Relaxed structures: Ni(001) on Ti-ended Ti2SC(0001) (211 MAX structure)

The metal film is strained to fit the substrate, and the learned potential PET-MAD placed it. DFT then relaxed the substrate's upper half and the film's two nearest planes, with the rest of the film rigid.

The substrate's slab alone (20 C, 20 S and 40 Ti atoms), relaxed in r2SCAN+rVV10:
80
Lattice="-4.7932 2.7673 0 -7.9886 -13.8367 0 0 0 27.8226" pbc="T T F"
S -11.184 -10.147 5.5
S -7.989 -10.147 5.5
S -9.587 -7.38 5.5
S -6.391 -7.38 5.5
S -7.989 -4.612 5.5
S -4.793 -4.612 5.5
S -6.391 -1.845 5.5
S -3.196 -1.845 5.5
S -4.793 0.923 5.5
S -1.598 0.922 5.5
Ti -7.99 -11.992 7.005
Ti -9.587 -9.224 7.005
Ti -6.392 -9.224 7.005
Ti -7.99 -6.457 7.005
Ti -4.794 -6.457 7.005
Ti -6.392 -3.69 7.005
Ti -3.196 -3.69 7.005
Ti -4.794 -0.922 7.005
Ti -1.599 -0.922 7.005
Ti -3.196 1.845 7.005
C -9.587 -11.069 8.258
C -6.391 -11.069 8.258
C -7.989 -8.302 8.258
C -4.793 -8.302 8.258
C -6.391 -5.535 8.258
C -3.196 -5.535 8.258
C -4.793 -2.767 8.258
C -1.598 -2.767 8.258
C -3.196 0 8.258
C 0 0 8.258
Ti -11.184 -10.147 9.351
Ti -7.989 -10.147 9.351
Ti -9.586 -7.379 9.351
Ti -6.391 -7.38 9.351
Ti -7.989 -4.612 9.351
Ti -4.793 -4.612 9.351
Ti -6.391 -1.845 9.351
Ti -3.195 -1.845 9.351
Ti -4.793 0.922 9.351
Ti -1.598 0.923 9.351
S -7.989 -11.992 11.041
S -9.586 -9.224 11.041
S -6.391 -9.224 11.041
S -7.989 -6.457 11.041
S -4.793 -6.457 11.041
S -6.391 -3.69 11.041
S -3.195 -3.69 11.041
S -4.793 -0.922 11.041
S -1.598 -0.922 11.041
S -3.195 1.845 11.041
Ti -11.184 -10.147 12.718
Ti -7.989 -10.147 12.718
Ti -9.586 -7.38 12.718
Ti -6.391 -7.38 12.718
Ti -7.989 -4.612 12.718
Ti -4.793 -4.612 12.718
Ti -6.391 -1.845 12.718
Ti -3.195 -1.845 12.718
Ti -4.793 0.922 12.718
Ti -1.598 0.922 12.718
C -9.586 -11.07 13.901
C -6.391 -11.07 13.901
C -7.989 -8.302 13.901
C -4.793 -8.302 13.901
C -6.391 -5.535 13.901
C -3.195 -5.535 13.901
C -4.793 -2.768 13.901
C -1.598 -2.768 13.901
C -3.195 0 13.901
C 0 0 13.901
Ti -7.989 -11.992 14.904
Ti -9.587 -9.225 14.904
Ti -6.391 -9.225 14.904
Ti -7.989 -6.457 14.904
Ti -4.794 -6.458 14.904
Ti -6.391 -3.69 14.904
Ti -3.196 -3.69 14.904
Ti -4.794 -0.923 14.904
Ti -1.598 -0.923 14.904
Ti -3.196 1.844 14.904

The strained film alone (60 Ni atoms), relaxed in r2SCAN+rVV10:
60
Lattice="-4.7932 2.7673 0 -7.9886 -13.8367 0 0 0 27.8226" pbc="T T F"
Ni -8.638 -11.005 17.136
Ni -11.088 -10.821 17.136
Ni -6.082 -8.792 17.136
Ni -8.531 -8.607 17.136
Ni -10.981 -8.423 17.136
Ni -5.975 -6.393 17.136
Ni -8.425 -6.209 17.136
Ni -3.419 -4.179 17.136
Ni -5.869 -3.995 17.136
Ni -8.318 -3.81 17.136
Ni -3.312 -1.781 17.136
Ni -5.762 -1.597 17.136
Ni -0.756 0.433 17.136
Ni -3.206 0.617 17.136
Ni -5.656 0.802 17.136
Ni -7.466 -12.297 18.831
Ni -9.916 -12.112 18.831
Ni -7.36 -9.899 18.831
Ni -9.81 -9.714 18.831
Ni -4.803 -7.685 18.831
Ni -7.253 -7.5 18.831
Ni -9.703 -7.316 18.831
Ni -4.697 -5.286 18.831
Ni -7.147 -5.102 18.831
Ni -2.141 -3.073 18.831
Ni -4.59 -2.888 18.831
Ni -7.04 -2.704 18.831
Ni -2.034 -0.674 18.831
Ni -4.484 -0.49 18.831
Ni -4.377 1.909 18.831
Ni -8.639 -11.006 20.615
Ni -11.088 -10.822 20.615
Ni -6.082 -8.792 20.615
Ni -8.532 -8.608 20.615
Ni -10.982 -8.423 20.615
Ni -5.976 -6.394 20.615
Ni -8.425 -6.21 20.615
Ni -3.419 -4.18 20.615
Ni -5.869 -3.996 20.615
Ni -8.319 -3.811 20.615
Ni -3.313 -1.782 20.615
Ni -5.763 -1.597 20.615
Ni -0.756 0.432 20.615
Ni -3.206 0.617 20.615
Ni -5.656 0.801 20.615
Ni -7.467 -12.298 22.348
Ni -9.917 -12.113 22.348
Ni -7.36 -9.899 22.348
Ni -9.81 -9.715 22.348
Ni -4.804 -7.685 22.348
Ni -7.254 -7.501 22.348
Ni -9.704 -7.316 22.348
Ni -4.698 -5.287 22.348
Ni -7.147 -5.103 22.348
Ni -2.141 -3.073 22.348
Ni -4.591 -2.889 22.348
Ni -7.041 -2.704 22.348
Ni -2.035 -0.675 22.348
Ni -4.485 -0.49 22.348
Ni -4.378 1.908 22.348
